Relaxed structures: amorphous W61Ir34Pt5

A learned potential made each cell by melting and quenching, and DFT then relaxed it at 0 K.

A cell of the glass, with its volume free (34 Ir, 5 Pt and 61 W atoms), relaxed in r2SCAN:
100
Lattice="11.6336 0 0 0 11.6336 0 0 0 11.6336" pbc="T T T"
Ir 5.497 2.48 0.049
W 7.364 5.026 0.071
Ir 11.222 6.626 0.088
W 2.946 3.504 0.392
W 4.122 0.294 0.768
W 10.099 1.56 0.924
W 8.745 10.383 0.913
Ir 1.692 10.523 1
Ir 6.705 0.358 1.131
W 1.876 7.858 1.083
W 8.662 7.39 1.173
Ir 5.962 7.114 1.317
Ir 7.758 2.79 1.539
W 9.992 4.619 1.512
Ir 1.213 5.268 1.608
W 11.098 8.983 1.615
Ir 3.988 9.304 1.634
W 5.381 4.379 1.849
W 0.624 2.71 2.019
Ir 3.591 6.211 2.237
W 6.697 9.5 2.284
W 11.452 0.005 2.425
Ir 2.481 0.971 2.568
W 5.217 1.946 2.797
W 7.854 5.101 2.852
W 2.956 3.68 3.207
W 10.273 6.931 3.307
W 7.945 0.417 3.364
W 4.937 11.108 3.428
W 9.909 2.614 3.453
W 1.31 7.251 3.532
W 9.189 9.587 3.465
W 2.199 10.096 3.555
Ir 7.465 7.481 3.713
W 4.566 8.165 3.872
W 0.441 4.552 4.083
Ir 7.362 2.938 4.207
W 5.454 5.658 4.197
Pt 10.301 0.037 4.687
W 0.784 1.744 4.703
Pt 11.494 9.217 4.677
W 9.421 4.923 4.922
W 2.996 5.759 4.994
Ir 4.828 3.179 5.073
W 6.743 9.625 5.114
W 3.282 1.038 5.151
Ir 6.244 0.831 5.411
Ir 9.207 7.875 5.679
Ir 4.183 10.228 5.723
Ir 2.237 8.357 5.755
W 0.096 6.578 5.876
W 9.007 1.888 6.007
Ir 7.206 5.989 6.039
Pt 2.318 3.445 6.225
Ir 11.141 3.388 6.327
W 1.587 10.971 6.269
W 4.662 7.56 6.42
W 8.832 10.459 6.537
W 7.025 3.427 6.722
W 4.817 4.855 7.01
Ir 11.231 0.724 7.088
W 11.522 9.177 7.334
Ir 6.199 10.736 7.399
W 9.574 5.743 7.46
W 6.993 8.102 7.501
W 4.7 2.078 7.6
W 2.241 6.089 7.593
Ir 3.545 11.387 7.999
W 7.797 0.946 8.081
W 1.645 1.911 8.325
Ir 9.169 3.473 8.307
Ir 9.354 8.181 8.358
W 2.476 8.631 8.423
W 0.397 4.298 8.541
Ir 7.07 5.414 8.729
Ir 0.072 6.936 8.812
W 4.603 6.626 8.873
Ir 9.927 10.884 8.902
Ir 3.338 4.039 8.977
Ir 4.978 9.191 8.978
Ir 1.02 10.956 8.996
W 6.409 2.985 9.391
W 10.993 1.696 9.591
W 7.649 9.937 9.565
W 5.687 0.243 9.864
Ir 3.497 1.605 10.132
W 9.382 5.949 10.157
Ir 2.04 5.985 10.516
W 7.056 7.479 10.464
W 0.852 8.765 10.545
W 3.224 10.4 10.474
Pt 8.341 0.74 10.658
Ir 9.745 8.7 10.807
Pt 9.12 3.308 10.866
W 4.787 5.21 11.039
W 4.011 7.786 11.149
W 0.171 3.877 11.196
W 10.988 11.019 11.292
W 1.317 1.218 11.387
Ir 5.913 9.74 11.486

A cell of the glass, with its volume free (34 Ir, 5 Pt and 61 W atoms), relaxed in r2SCAN:
100
Lattice="11.6595 0 0 0 11.6595 0 0 0 11.6595" pbc="T T T"
W 6.835 10.169 0.022
Ir 4.095 4.156 0.281
W 6.231 5.758 0.356
W 11.254 4.734 0.544
Ir 1.627 11.137 0.481
W 4.973 1.419 0.675
Pt 2.239 2.051 0.682
Ir 4.1 10.392 0.747
W 5.33 8.209 1.086
W 2.097 8.566 1.127
W 1.954 5.513 1.281
Ir 9.922 2.483 1.385
W 11.169 7.207 1.352
W 7.896 7.697 1.362
W 7.597 1.072 1.451
Ir 11.215 9.974 1.75
W 8.945 5.053 1.864
W 0.184 0.915 2.041
Ir 5.948 3.661 2.142
Pt 8.613 10.279 2.218
W 4.251 6.092 2.369
Ir 5.967 10.825 2.545
W 3.298 0.282 2.622
Ir 0.782 3.425 2.658
W 3.463 3.117 2.773
W 6.844 5.962 3.143
Ir 1.708 7.332 3.268
W 8.074 2.927 3.362
W 11.338 5.508 3.526
W 4.083 9.02 3.529
W 1.616 10.169 3.483
W 5.571 1.426 3.592
Pt 9.264 7.29 3.563
Ir 6.703 8.536 3.623
Ir 10.56 2.255 4.119
W 8.228 0.437 4.155
W 2.587 5.021 4.156
W 10.743 11.181 4.264
W 11.338 8.564 4.375
W 1.377 1.138 4.481
Ir 9.121 4.837 4.649
W 5.557 4.288 4.767
Ir 4.908 6.872 4.905
W 8.631 9.513 4.994
Ir 3.673 11.353 5.226
W 3.672 2.491 5.316
W 6.189 10.868 5.472
W 7.492 6.889 5.66
W 2.556 8.245 5.697
Ir 0.804 6.374 5.752
Ir 6.625 2.011 5.852
W 1.023 3.505 5.857
Ir 1.153 10.36 6.058
W 9.193 2.581 6.259
W 10.194 7.38 6.43
Ir 11.116 0.939 6.482
W 3.428 5.487 6.584
Ir 4.975 8.988 6.606
Ir 7.58 4.439 6.771
Ir 8.451 11.61 6.795
Pt 10.58 4.713 6.965
W 10.453 9.858 6.993
W 1.967 0.982 7.089
Ir 5.208 3.726 7.363
W 4.721 1.11 7.537
W 7.78 8.825 7.477
W 5.763 6.673 7.664
W 3.16 10.325 7.89
W 2.759 3.197 8.147
Ir 0.901 8.568 8.133
Ir 1.4 5.507 8.2
Ir 8.558 6.342 8.271
W 6.446 10.979 8.271
W 3.288 7.459 8.424
W 7.384 2.292 8.46
W 0.106 2.751 8.603
W 9.76 1.135 8.824
Ir 0.406 11.218 8.899
W 10.229 7.884 9.285
Ir 9.076 10.364 9.297
W 6.802 4.779 9.399
Ir 5.322 8.948 9.404
W 4.102 5.117 9.469
Ir 10.883 5.151 9.574
W 2.378 1.052 9.795
W 4.894 2.562 9.884
Ir 4.654 11.508 10.139
W 7.13 7.535 10.227
W 2.732 9.443 10.265
W 9.491 3.159 10.44
W 7.27 0.755 10.465
Pt 1.643 4.088 10.519
W 1.099 6.894 10.496
W 0.123 9.378 10.782
Ir 11.614 1.41 10.933
Ir 8.915 5.847 11.072
Ir 3.672 6.886 11.293
W 7.154 3.261 11.453
Ir 9.374 8.941 11.525
W 9.661 11.595 11.631

A cell of the glass, with its volume free (34 Ir, 5 Pt and 61 W atoms), relaxed in r2SCAN:
100
Lattice="11.6457 0 0 0 11.6457 0 0 0 11.6457" pbc="T T T"
W 3.668 3.84 0.119
Ir 9.823 8.616 0.407
Ir 5.245 8.696 0.372
W 4.75 1.382 0.594
W 7.781 6.833 0.559
W 9.241 11.345 0.697
W 0.289 10.069 0.83
Pt 1.208 2.909 1.022
Ir 0.794 7.467 0.951
W 8.487 4.393 1.106
W 2.127 0.328 1.234
W 7.524 1.567 1.341
Ir 6.643 10.794 1.511
W 5.811 3.552 1.815
W 10.095 2.377 1.889
W 2.438 5.341 1.939
Ir 5.403 6.465 1.873
W 4.077 10.455 1.86
Pt 11.419 4.935 1.992
W 3.199 7.851 2.252
W 7.308 8.448 2.585
Ir 11.328 0.257 2.675
Ir 3.29 2.779 2.675
W 9.729 6.818 2.681
W 9.858 9.532 2.783
Ir 5.452 1.08 3.072
W 7.279 5.385 3.309
W 1.157 9.567 3.26
Ir 7.889 2.818 3.541
Ir 8.529 11.577 3.459
Ir 0.853 6.912 3.55
W 0.555 2.579 3.718
W 4.245 5.282 3.832
W 2.193 0.255 3.932
W 9.974 4.303 4.131
W 6.181 10.398 4.071
Ir 3.713 9.552 4.235
Ir 5.539 3.274 4.59
W 1.598 4.799 4.635
W 5.506 7.548 4.734
W 9.896 1.641 4.836
Ir 10.836 8.441 4.817
Ir 8.482 6.983 4.996
W 11.062 10.975 5.107
W 2.892 2.533 5.279
W 2.692 7.404 5.409
Pt 4.403 0.335 5.512
W 8.228 9.613 5.476
W 7.199 0.551 5.913
W 6.622 5.36 5.967
W 10.947 6.188 5.958
W 2.245 10.365 6.166
Ir 0.763 1.216 6.281
Pt 8.265 3.237 6.339
W 4.057 4.979 6.398
W 11.387 3.557 6.501
W 5.282 9.51 6.482
W 5.375 2.512 6.999
Ir 1.558 5.443 7.229
Ir 0.872 8.063 7.182
W 9.611 0.446 7.256
W 7.204 7.865 7.307
W 10.015 8.886 7.324
Ir 8.877 5.792 7.398
Ir 2.691 3.041 7.752
W 4.581 7.114 7.773
Ir 0.248 10.608 7.806
Ir 2.705 0.464 8.103
W 5.248 11.625 8.065
Ir 7.771 10.402 8.23
Ir 7.469 1.578 8.417
W 6.424 4.427 8.548
W 2.973 9.33 8.492
W 9.646 3.347 8.565
W 11.102 6.212 8.798
Ir 11.421 1.342 8.914
Ir 0.555 3.804 9.056
W 3.863 4.866 9.17
Ir 2.222 6.998 9.326
W 5.475 9.35 9.339
Ir 4.636 2.211 9.542
W 8.945 7.775 9.454
Ir 6.387 7.047 9.733
W 9.985 10.588 9.881
W 0.132 8.587 9.965
Ir 8.568 5.122 10.093
W 1.341 11.055 10.117
W 2.198 2.058 10.36
W 6.698 0.18 10.474
W 9.181 1.569 10.544
W 3.975 11.226 10.553
Ir 6.941 2.839 10.8
W 1.246 5.113 11.066
W 7.552 9.396 11.065
Ir 10.605 3.625 11.273
Pt 5.912 5.107 11.261
W 10.499 6.244 11.422
W 3.641 6.63 11.422
Ir 2.606 9.07 11.377
Ir 11.484 0.932 11.567

A cell of the glass, with its volume free (34 Ir, 5 Pt and 61 W atoms), relaxed in r2SCAN:
100
Lattice="11.6406 0 0 0 11.6406 0 0 0 11.6406" pbc="T T T"
W 7.69 2.954 0.252
Ir 1.907 10.957 0.311
W 2.405 4.462 0.459
W 11.367 5.771 0.481
Pt 9.323 0.744 0.55
Ir 6.841 5.472 0.849
W 1.524 1.935 0.862
Pt 4.303 1.507 1.039
W 11.542 8.69 1.125
Ir 2.049 6.916 1.16
Ir 6.853 0.755 1.645
Ir 9.226 7.229 1.573
Ir 6.51 8.533 1.636
W 4.578 10.52 1.722
Ir 0.168 3.748 1.902
W 8.974 10.035 1.916
Ir 9.166 4.436 2.028
Ir 4.323 5.242 1.998
Pt 11.412 11.608 2.003
Ir 2.244 9.283 2.391
W 6.039 3.273 2.548
Ir 2.445 0.402 2.726
W 9.533 2.044 2.867
W 4.295 7.779 2.858
W 3.189 3.023 3.007
Ir 0.123 6.577 2.991
W 6.652 6.339 3.233
W 6.702 10.604 3.484
Ir 4.849 0.982 3.651
W 2.456 6.019 3.723
W 10.652 8.739 3.721
Ir 8.051 8.485 3.821
W 0.385 1.859 4.046
W 9.307 6.221 4.098
W 10.858 4.189 4.24
W 0.842 10.813 4.259
W 9.67 11.446 4.327
W 7.371 1.347 4.453
W 7.82 3.947 4.463
W 3.709 10.135 4.482
Ir 4.807 4.996 4.592
Ir 1.47 8.404 4.903
Ir 2.094 3.946 5.128
Ir 5.707 8.572 5.156
W 2.802 1.197 5.472
W 4.995 2.755 5.763
Ir 6.999 6.192 5.767
W 0.156 6.267 5.781
W 9.523 2.289 5.869
W 3.682 7.115 5.872
W 5.469 11.418 5.916
W 7.812 10.011 6.06
W 10.946 9.575 6.234
Ir 11.591 0.678 6.324
W 9.076 7.718 6.307
W 9.506 4.98 6.64
W 2.044 10.591 6.646
W 0.203 3.458 6.833
Ir 7.136 3.996 7.101
Ir 9.297 11.622 7.237
W 7.007 1.445 7.346
Ir 4.824 5.314 7.307
Ir 4.379 9.53 7.372
Ir 3 3.136 7.508
W 1.894 5.498 7.608
W 1.768 8.197 7.566
W 6.337 7.783 7.756
W 4.288 0.643 8.127
Ir 11.039 7.58 8.055
W 1.546 1.148 8.248
Ir 8.484 6.38 8.591
W 11.372 10.606 8.573
W 6.55 10.784 8.597
Ir 10.65 2.038 8.657
W 8.677 9.129 8.698
W 5.351 3.085 8.774
Ir 3.814 7.246 8.906
W 10.864 4.874 8.978
W 8.441 3.378 9.186
W 2.669 10.463 9.303
W 8.759 0.53 9.661
W 3.482 4.806 9.677
W 6.3 5.523 9.68
W 1.167 3.357 9.873
Ir 1.252 6.366 10.023
W 5.526 8.84 10.019
Ir 6.396 1.392 10.291
W 3.215 1.847 10.327
Ir 0.793 9.012 10.308
W 10.282 7.464 10.468
W 0.073 0.545 10.721
Ir 4.613 11.154 10.799
Pt 9.939 10.013 10.965
W 8.927 5.253 11.052
W 7.663 7.848 11.095
W 10.481 3.017 11.336
Ir 5.117 3.712 11.439
Pt 3.32 8.792 11.436
W 7.306 10.548 11.379
W 4.685 6.582 11.484

A cell of the glass, with its volume free (34 Ir, 5 Pt and 61 W atoms), relaxed in r2SCAN:
100
Lattice="11.6392 0 0 0 11.6392 0 0 0 11.6392" pbc="T T T"
Ir 7.167 0.589 0.183
W 1.206 4.521 0.156
Ir 0.529 1.938 0.407
W 9.009 8.004 0.462
W 11.219 6.578 0.603
W 9.7 0.844 0.871
W 6.206 9.544 0.886
Ir 2.196 6.802 1.045
Ir 1.685 11.115 1.025
Ir 5.429 2.457 1.089
W 6.537 5.001 1.199
Ir 10.792 9.958 1.256
W 3.843 4.677 1.587
Ir 4.727 7.538 1.586
Ir 9.159 5.456 1.798
Pt 8.02 2.709 1.898
W 8.36 10.157 1.975
W 3.359 1.068 2.273
Ir 3.927 10.04 2.252
Ir 10.989 3.614 2.41
W 7.405 7.449 2.439
W 1.164 8.82 2.491
W 6.155 0.338 2.598
W 1.951 3.201 2.561
W 11.604 0.903 2.692
W 10.271 7.723 3.082
W 0.972 5.648 3.151
Ir 8.724 0.435 3.608
W 5.054 3.062 3.566
W 5.441 5.913 3.58
Ir 3.151 7.165 3.582
W 7.698 4.602 3.795
Ir 1.854 11.051 3.785
Ir 10.851 10.3 3.921
W 5.639 8.96 4.061
W 9.757 2.61 4.423
Ir 8.244 9.345 4.367
Ir 3.148 4.689 4.5
W 10.362 5.526 4.612
W 4.46 11.494 4.58
Ir 7.121 2.183 4.696
W 2.743 1.957 4.899
Ir 0.573 3.544 5.029
Pt 0.911 7.455 5.094
W 3.094 9.208 5.052
Ir 0.23 0.847 5.317
W 7.752 6.78 5.266
W 6.965 11.256 5.51
W 10.074 8.339 5.802
Ir 5.734 4.875 5.938
W 4.986 7.313 6.127
W 9.567 11.252 6.068
W 0.614 9.933 6.208
W 8.264 4.257 6.387
Pt 5.151 1.369 6.634
W 1.829 5.462 6.759
W 2.56 0.011 6.93
W 3.725 3.53 6.885
W 7.267 8.633 6.92
W 10.27 2.292 6.978
W 4.976 10.114 6.962
Ir 11.064 4.712 7.23
W 7.756 1.704 7.295
W 1.358 2.48 7.328
W 2.772 8.291 7.464
W 0.135 7.356 7.649
W 9.265 6.554 7.9
W 11.531 0.232 8.035
W 9.938 9.679 8.145
Ir 7.638 10.905 8.143
Ir 6.124 3.508 8.203
Ir 4.047 5.758 8.217
W 6.77 6.05 8.302
Ir 8.972 3.857 8.862
W 1.177 9.725 8.928
Ir 3.856 1.885 8.954
W 4.936 8.15 9.048
Ir 3.63 10.644 9.149
W 6.214 1.079 9.472
W 11.394 2.733 9.492
W 2.306 4.06 9.459
W 7.909 8.288 9.537
Ir 9.172 1.179 9.642
W 1.833 6.836 9.707
Ir 11.25 5.367 9.818
Ir 10.633 8.056 9.942
W 1.805 0.838 9.966
Ir 6.065 10.169 10.128
Ir 4.992 4.013 10.545
Pt 8.608 5.748 10.672
W 11.277 11.208 10.673
W 7.431 3.066 10.811
W 8.773 10.388 10.812
W 4.104 6.302 10.902
Ir 6.488 7.133 11.306
Pt 1.002 8.836 11.417
W 3.578 9.111 11.369
W 4.234 0.089 11.514
Ir 3.104 2.606 11.608
W 10.042 3.626 11.605

A cell of the glass, with its volume free (34 Ir, 5 Pt and 61 W atoms), relaxed in r2SCAN:
100
Lattice="11.6579 0 0 0 11.6579 0 0 0 11.6579" pbc="T T T"
Ir 2.315 4.03 0.038
W 3.245 6.729 0.172
Ir 6.084 2.708 0.422
W 7.469 5.074 0.409
Ir 8.585 1.943 0.489
W 0.344 6.125 0.505
W 10.594 3.69 0.707
W 8.285 10.58 0.743
W 4.57 4.694 1.205
Pt 10.897 0.638 1.388
Ir 9.635 6.321 1.441
Ir 5.951 7.155 1.448
Ir 3.67 8.87 1.545
W 10.933 9.521 1.602
W 1.764 1.494 1.674
Ir 4.085 11.581 1.864
W 1.658 10.548 2.056
W 6.901 0.803 2.306
W 6.092 9.826 2.274
W 1.884 4.762 2.432
Pt 8.296 8.338 2.404
W 1.374 7.692 2.536
W 8.651 4.12 2.619
W 4.636 2.334 2.674
W 3.778 6.614 3.049
Ir 11.472 2.924 3.077
Ir 6.305 4.994 3.076
Ir 9.155 1.747 3.203
Ir 9.293 10.715 3.233
W 11.153 5.531 3.419
W 10.572 8.078 3.809
W 11.644 0.313 3.951
Ir 2.258 2.503 3.972
W 6.093 7.52 4.02
W 4.05 9.362 4.123
Ir 8.521 6.254 4.321
W 2.694 0.091 4.37
W 4.025 4.411 4.387
Pt 1.066 9.458 4.536
W 5.39 11.621 4.502
W 6.66 2.534 4.58
W 7.289 9.807 4.724
W 1.701 6.687 5.032
W 9.377 3.706 5.088
W 8.358 0.607 5.287
W 0.825 4.119 5.34
W 6.402 4.913 5.685
W 4.295 2.185 5.809
Ir 4.249 6.85 5.783
W 10.283 10.553 5.764
Ir 9.311 8.27 5.986
Ir 10.823 1.639 6.054
Ir 10.663 6.008 6.066
Ir 7.019 7.258 6.505
Ir 2.69 8.86 6.552
W 5.279 9.214 6.638
W 1.841 1.973 6.748
Ir 0.998 11.121 6.763
Ir 3.386 4.461 6.904
W 0.165 8.207 6.927
W 3.655 11.376 6.881
W 6.344 0.519 6.979
W 8.286 2.784 7.208
W 7.868 9.968 7.311
W 11.062 3.904 7.619
W 8.52 5.325 7.608
Ir 1.2 5.746 7.56
Ir 5.825 3.279 7.662
Ir 9.148 0.482 7.96
W 5.231 5.796 8.082
W 11.592 1.221 8.545
W 9.327 7.643 8.518
W 10.78 10.019 8.652
Ir 4.609 1.329 8.893
W 1.817 9.473 8.856
Ir 5.518 10.462 8.94
Ir 2.237 3.052 9.025
W 6.661 7.987 8.998
Ir 2.25 0.32 9.114
Pt 3.938 8.155 9.428
W 7.212 1.535 9.51
Ir 2.986 5.623 9.516
W 0.355 7.26 9.558
Ir 7.387 4.198 9.68
Pt 9.752 2.844 9.768
W 8.064 10.158 9.859
W 0.353 4.625 10.036
W 4.667 3.675 10.096
W 9.644 5.767 10.327
W 9.855 0.243 10.584
Ir 5.555 6.17 10.62
Ir 10.323 8.755 10.936
Ir 0.532 2.029 11.036
W 0.629 11.008 10.98
W 3.336 10.498 11.114
W 3.451 1.621 11.281
W 7.974 7.688 11.289
W 5.667 9.092 11.313
W 6.005 0.088 11.443
Ir 1.359 8.584 11.636
